Relaxed structures from a DFT study of these cases:
- MoCl5 adsorbed on a full inhibitor layer of trimethoxy(phenyl)silane (bound by SiPh(OMe)3 + H* → SiC8H11O2* + CH4O; 2.1 per nm²) on amorphous SiO2 with 4.1 OH per nm²
- the reaction O-H* + MoCl5 → O-MoCl4* + HCl at a full inhibitor layer of trimethoxy(phenyl)silane (bound by SiPh(OMe)3 + H* → SiC8H11O2* + CH4O; 2.1 per nm²) on amorphous SiO2 with 4.1 OH per nm²
- the reaction O-[C8H11O2Si]* + MoCl5 → O-MoCl4* + [C8H11O2Si]Cl at a full inhibitor layer of trimethoxy(phenyl)silane (bound by SiPh(OMe)3 + H* → SiC8H11O2* + CH4O; 2.1 per nm²) on amorphous SiO2 with 4.1 OH per nm²
- MoCl5 adsorbed on a full inhibitor layer of trimethoxy(phenyl)silane (bound by SiPh(OMe)3 + H* → SiC8H11O2* + CH4O; 2.1 per nm²), less one molecule per cell, on amorphous SiO2 with 4.1 OH per nm²
- the reaction O-H* + MoCl5 → O-MoCl4* + HCl at a full inhibitor layer of trimethoxy(phenyl)silane (bound by SiPh(OMe)3 + H* → SiC8H11O2* + CH4O; 2.1 per nm²), less one molecule per cell, on amorphous SiO2 with 4.1 OH per nm²
- the reaction O-[C8H11O2Si]* + MoCl5 → O-MoCl4* + [C8H11O2Si]Cl at a full inhibitor layer of trimethoxy(phenyl)silane (bound by SiPh(OMe)3 + H* → SiC8H11O2* + CH4O; 2.1 per nm²), less one molecule per cell, on amorphous SiO2 with 4.1 OH per nm²

They can include metastable forms and reference structures, such as a clean host or a free molecule. Learned potentials proposed many of the starting structures, and made any amorphous part.

A slab (C8Cl4H21MoO62Si30, net moment 1 μB), relaxed in r2SCAN+rVV10 with the first 34 atoms held:
126
Lattice="12.0481 0 0 -0.1842 12.0409 0 0 0 27.5" pbc="T T F"
H 6.495 8.504 6
H 1.397 2.37 6.221
H 5.891 4.253 6.189
H 11.44 11.547 6.235
O 0.269 11.591 6.618
O 0.771 2.226 6.933
O 8.161 3.645 7.092
H 10.633 4.226 7.212
Si 6.606 3.958 7.436
Si 6.571 8.685 7.449
Si 0.771 0.764 7.654
O 7.192 10.182 7.743
H 2.94 4.14 7.884
Si 9.444 3.98 8.027
O 5.941 2.668 8.148
O 7.549 7.546 8.092
O 5.076 8.57 8.086
O 2.237 0.405 8.21
O 6.488 5.182 8.481
O 9.145 0.083 8.704
O 11.695 0.874 8.784
O 9.067 5.368 8.81
O 3.884 10.753 8.875
O 9.703 2.679 8.951
Si 7.654 6.183 8.968
Si 7.948 10.878 9
Si 3.326 0.06 9.347
Si 10.2 1.178 9.301
Si 4.285 9.267 9.312
O 8.806 9.659 9.647
O 2.968 8.441 9.835
O 6.863 11.426 10.101
O 5.329 9.28 10.562
O 2.308 11.819 10.685
Si 3.01 4.302 9.333
O 3 5.896 9.482
O 4.47 1.165 9.66
Si 5.363 2.516 9.668
O 4.378 3.746 9.99
O 1.795 3.613 10.159
O 7.32 6.447 10.526
Si 2.849 7.031 10.589
O 6.522 2.621 10.814
O 10.344 1.091 10.901
Si 9.199 9.469 11.209
O 1.406 6.823 11.31
O 10.69 10.002 11.435
O 11.715 3.275 11.543
O 4.13 7.039 11.594
Si 1.278 3.329 11.669
O 9.014 7.961 11.736
Si 7.11 11.486 11.704
O 9.041 3.173 11.778
Si 10.448 2.352 11.923
Si 4.978 8.4 11.924
O 7.969 0.856 12.04
Si 7.611 2.429 12.005
Si 7.674 7.068 11.97
Si 2.009 0.312 12.129
O 8.175 10.349 12.101
O 1.963 1.948 12.214
O 0.319 11.843 12.33
O 6.415 7.957 12.517
O 1.636 4.597 12.653
Si 11.443 10.597 12.733
O 5.869 11.326 12.726
Si 1.149 6.149 12.766
O 3.991 9.271 12.863
O 8.01 5.945 13.069
O 0.322 9.359 13.212
O 2.763 11.653 13.25
O 10.74 1.806 13.404
H 4.232 3.663 13.407
O 11.668 6.191 13.355
O 7.132 2.74 13.523
O 1.915 7.178 13.779
O 10.35 11.181 13.795
Si 3.38 10.315 13.944
Si 1.166 8.536 14.324
C 4.212 3.998 14.444
H 7.948 10.231 14.361
Si 5.966 11.279 14.38
Si 10.352 0.636 14.454
O 5.092 5.11 14.555
Si 8.421 5.916 14.639
H 3.191 4.281 14.705
O 8.808 0.951 14.832
Si 7.436 1.812 14.847
Si 11.2 6.712 14.831
O 9.632 7.005 14.857
O 2.278 9.554 14.864
O 7.141 10.299 14.883
O 4.56 10.741 14.936
O 6.242 0.741 14.952
H 4.525 3.174 15.091
O 9.099 4.514 15.064
O 0.02 7.984 15.341
H 8.55 3.888 15.59
O 7.166 6.333 15.56
O 11.335 0.613 15.721
O 11.625 5.527 15.918
Si 5.668 5.787 15.904
H 11.713 1.426 16.082
O 7.481 2.758 16.154
H 6.717 3.329 16.434
Cl 1.043 3.077 16.706
H 2.853 5.995 16.716
C 4.689 7.139 16.669
H 6.324 8.535 16.798
O 5.768 4.528 16.981
C 3.338 6.929 16.991
C 5.287 8.345 17.049
Mo 11.445 4.597 17.443
C 2.611 7.899 17.666
C 4.558 9.313 17.732
Cl 10.113 2.86 17.947
H 1.566 7.734 17.899
C 3.224 9.091 18.04
H 5.032 10.247 18.009
Cl 9.828 6.061 18.224
C 6.056 4.712 18.376
H 7.098 5.011 18.513
H 2.653 9.85 18.561
H 5.398 5.473 18.798
H 5.881 3.761 18.876
Cl 0.751 5.166 19.133

A molecule (C8ClH11O2Si), relaxed in r2SCAN+rVV10:
23
C8ClH11O2Si
Si -0.298 0.994 0.575
C -0.811 -1.407 -0.787
C -0.568 -2.719 -1.173
C 0.5 -3.419 -0.623
C 1.32 -2.808 0.317
C 1.073 -1.498 0.707
C 0.005 -0.777 0.161
H -1.649 -0.87 -1.216
H -1.213 -3.196 -1.901
H 0.689 -4.442 -0.924
H 2.149 -3.354 0.751
H 1.709 -1.035 1.454
C -2.47 2.57 0.644
O -1.886 1.28 0.484
H -2.279 2.957 1.648
H -2.073 3.269 -0.094
H -3.544 2.465 0.501
C 1.849 2.118 -0.602
O 0.44 2.035 -0.435
H 2.264 1.155 -0.913
H 2.05 2.856 -1.376
H 2.331 2.433 0.327
Cl 0.412 1.392 2.476
